Relaxed structures from a DFT study of an O vacancy near the interface of amorphous HfO2 on amorphous InGaZn4O7

They can include metastable forms and reference structures, such as a clean host or a free molecule. Learned potentials proposed many of the starting structures, and made any amorphous part.

A reaction's end (Ga11HHf40In11O156Zn44, charge +1), relaxed in r2SCAN:
263
Lattice="11 0 0 0 11 0 0 0 26.5684" pbc="T T T"
O 4.397 8.638 0.149
O 10.965 7.127 0.558
O 2.967 6.483 0.656
In 1.466 2.519 0.858
O 6.79 8.972 0.897
O 9.718 9.498 0.877
Zn 0.153 10.789 1.044
Zn 7.346 7.106 1.104
O 6.178 5.549 1.314
Zn 5.903 1.804 1.44
Zn 2.855 8.367 1.441
O 1.866 9.971 1.449
O 1.302 4.482 1.48
O 5.181 10.984 1.538
In 7.992 10.513 1.592
O 10.85 1.566 2.027
Zn 4.418 5.987 1.959
Zn 3.328 0.052 2.144
Zn 10.158 7.917 2.178
O 7.783 1.434 2.337
O 2.619 1.845 2.48
Zn 5.546 9.121 2.472
O 5.388 3.249 2.595
O 8.9 4.111 2.665
Zn 6.928 4.359 2.679
Ga 9.292 2.347 2.78
O 8.417 7.237 2.782
O 4.246 7.788 2.855
Zn 1.454 5.153 3.238
O 3.436 5.407 3.609
O 7.045 9.927 3.574
Zn 0.977 1.81 3.718
In 3.717 3.2 3.741
O 0.093 6.473 3.66
O 10.252 9.141 3.908
O 3.966 10.546 4.001
In 9.042 5.683 4.116
Zn 5.77 0.201 4.351
Zn 8.195 8.646 4.44
O 9.94 1.844 4.518
O 1.702 3.496 4.452
O 7.092 4.84 4.618
Ga 3.635 7.048 4.551
O 2.177 8.309 4.556
Zn 10.117 10.905 4.708
Ga 0.39 7.919 4.769
O 5.006 2.013 5.015
O 1.242 0.258 5.081
Ga 2.712 9.994 5.152
Zn 6.344 3.315 5.416
O 8.261 7.16 5.67
O 5.03 7.335 5.704
Zn 1.016 4.636 5.935
O 10.024 4.913 5.866
Zn 9.527 3.026 6.099
Zn 6.515 6.101 6.067
O 8.885 10.35 6.105
O 2.32 6.036 6.309
O 5.982 10.798 6.366
Ga 1.144 1.299 6.636
O 0.068 7.898 6.573
Zn 4.633 1.243 6.736
O 7.733 2.359 6.722
Zn 5.345 8.945 6.714
O 5.317 4.456 6.842
Ga 7.662 0.442 6.92
O 0.416 2.937 6.939
O 3.263 9.447 6.866
In 9.46 6.519 7.318
O 2.818 1.087 7.385
Zn 10.166 9.51 7.372
Zn 3.684 5.251 7.454
Zn 1.956 7.597 7.551
O 0.103 0.224 7.72
O 7.628 5.432 7.934
In 6.548 3.564 8.339
O 6.339 8.281 8.305
Ga 2.627 10.401 8.441
O 5.184 1.948 8.486
O 7.673 0.18 8.739
Zn 0.615 3.819 8.726
O 10.682 5.518 8.742
O 3.494 6.845 8.847
O 9.398 8.319 8.761
O 2.577 4.091 8.895
O 1.461 9.006 8.864
Zn 3.28 2.292 9.168
Zn 4.629 8.319 9.404
Zn 5.746 0.448 9.545
Ga 0.215 0.866 9.453
In 6.716 6.377 9.528
O 4.181 10.205 9.542
O 2.025 0.715 9.82
O 10.655 2.538 9.842
In 7.697 9.252 9.791
O 5.323 4.826 10.008
O 7.301 2.987 10.311
In 10.949 8.878 10.336
Zn 8.233 1.234 10.416
In 3.262 5.457 10.426
O 10.083 10.807 10.391
Ga 10.286 5.861 10.474
O 8.415 6.052 10.842
O 6.076 7.894 10.792
O 3.993 2.077 11.047
O 0.531 7.042 11.139
O 6.824 10.902 11.098
Zn 5.533 3.305 11.316
Zn 8.388 4.142 11.372
O 8.921 8.79 11.503
In 3.34 10.939 11.487
O 10.367 4.479 11.743
Zn 10.689 2.523 11.813
O 1.587 9.775 11.926
O 2.238 4.599 12.108
O 3.735 6.75 12.128
Zn 2.157 7.96 12.186
Zn 9.324 10.56 12.244
O 8.985 1.523 12.277
Zn 2.662 2.702 12.294
O 4.561 9.512 12.437
Zn 8.33 7.285 12.536
Ga 5.206 7.827 12.466
Zn 6.147 10.721 12.912
O 1.052 1.77 12.951
Zn 0.529 5.516 13.052
O 5.261 3.982 13.16
O 4.387 0.794 13.389
O 8.213 3.99 13.378
O 6.561 7.025 13.433
H 9.181 4.12 13.481
Zn 3.532 5.125 13.574
Zn 1.001 10.829 13.677
Ga 7.874 2.016 13.823
O 1.417 7.177 13.781
O 9.597 6.611 13.887
O 10.197 9.953 13.857
Zn 6.541 5.098 14.025
O 3.044 3.017 14.297
Zn 10.749 8.132 14.335
O 7.095 9.676 14.297
O 10.859 4.268 14.627
Hf 4.909 2.3 14.704
Zn 4.142 10.266 14.714
O 4.526 8.271 14.812
O 2.213 9.813 14.903
Hf 1.165 2.732 14.969
O 9.211 1.514 15.103
O 3.11 5.758 15.387
Hf 2.59 7.74 15.438
Hf 8.743 10.355 15.363
Hf 9.366 5.397 15.546
Hf 6.506 7.89 15.55
O 0.933 0.937 15.599
O 7.33 5.936 15.61
O 5.143 3.866 16
O 4.852 0.801 16.063
O 8.51 8.355 16.089
O 8.275 3.848 16.215
O 0.657 7.937 16.157
O 7.6 0.44 16.629
O 10.293 10.047 16.585
O 1.88 3.382 16.746
Hf 1.344 10.358 16.881
O 5.395 6.602 17.007
O 5.912 9.142 17.043
Hf 8.786 2.107 17.144
Hf 3.416 4.707 17.134
O 2.909 8.841 17.198
O 9.893 6.122 17.279
Hf 6.622 4.728 17.385
Hf 10.143 8.15 17.508
Hf 5.891 0.119 17.729
O 10.282 3.578 18.022
O 1.976 0.795 18.059
Hf 4.493 7.98 18.2
O 10.151 1.089 18.292
O 7.269 2.838 18.269
O 2.996 6.297 18.296
Hf 0.917 2.382 18.522
O 4.908 4.282 18.488
O 7.675 5.803 18.731
O 0.352 9.498 18.654
O 8.762 8.72 18.923
O 4.728 9.928 18.984
O 7.471 0.266 19.095
O 5.114 1.532 19.237
O 2.33 3.867 19.186
Hf 9.539 5.116 19.231
O 0.378 6.987 19.389
Hf 9.379 10.66 19.591
O 5.661 7.475 19.837
Hf 4.195 3.27 20.101
Hf 1.86 5.735 20.104
Hf 7.208 2.003 20.321
Hf 7.675 7.766 20.33
O 8.656 3.642 20.354
Hf 1.085 8.808 20.392
O 0.633 2.042 20.512
Hf 4.361 0.012 20.583
O 2.792 7.619 20.63
O 2.405 10.369 20.569
O 10.955 4.722 20.728
O 8.99 1.156 20.866
O 8.989 6.443 20.924
O 5.914 3.457 21.1
O 10.887 10.38 21.072
O 3.337 1.721 21.192
O 3.586 5.031 21.19
O 8.37 9.549 21.303
O 6.16 0.572 21.473
Hf 10.014 2.77 21.593
Hf 4.704 7.419 21.681
Hf 1.589 0.759 21.852
O 4.714 9.483 21.91
O 10.961 8.023 22.082
O 6.717 8.03 22.181
O 1.42 5.976 22.309
Hf 10.225 5.944 22.484
O 5.758 5.914 22.643
O 7.88 2.579 22.666
Hf 6.587 10.086 22.754
O 10.844 1.198 22.948
Hf 9.895 9.896 22.868
O 1.744 3.285 22.963
Hf 6.552 4.098 22.975
O 1.65 9.754 23.016
Hf 2.968 4.71 23.147
O 10.314 3.987 23.205
O 8.286 5.522 23.429
O 3.581 7.308 23.37
Hf 1.551 7.742 23.474
O 4.635 3.506 23.633
O 8.293 10.922 23.574
O 2.367 1.023 23.797
O 8.842 8.295 23.797
Hf 7.115 7.101 24.107
O 5.736 0.608 24.244
Hf 0.554 2.499 24.5
O 10.968 6.744 24.477
O 6.051 8.909 24.521
Hf 7.767 1.538 24.677
O 10.792 9.697 24.753
Hf 4.067 1.914 24.864
Zn 9.149 4.176 24.901
O 2.466 5.702 24.86
O 7.196 3.609 24.971
Hf 1.853 10.455 25.022
O 9.555 2.125 25.11
O 5.607 6.133 25.258
O 2.159 8.434 25.294
Hf 3.923 7.185 25.479
O 2.409 2.937 25.604
O 10.992 4.13 25.742
Hf 9.858 8.115 25.654
O 3.673 0.057 25.779
O 8.204 7 25.913
O 0.818 0.906 26.056
Hf 5.566 10.206 26.075
O 7.297 0.411 26.329
Zn 5.918 4.417 26.263
O 5.133 2.615 26.383
Hf 1.107 5.655 26.415
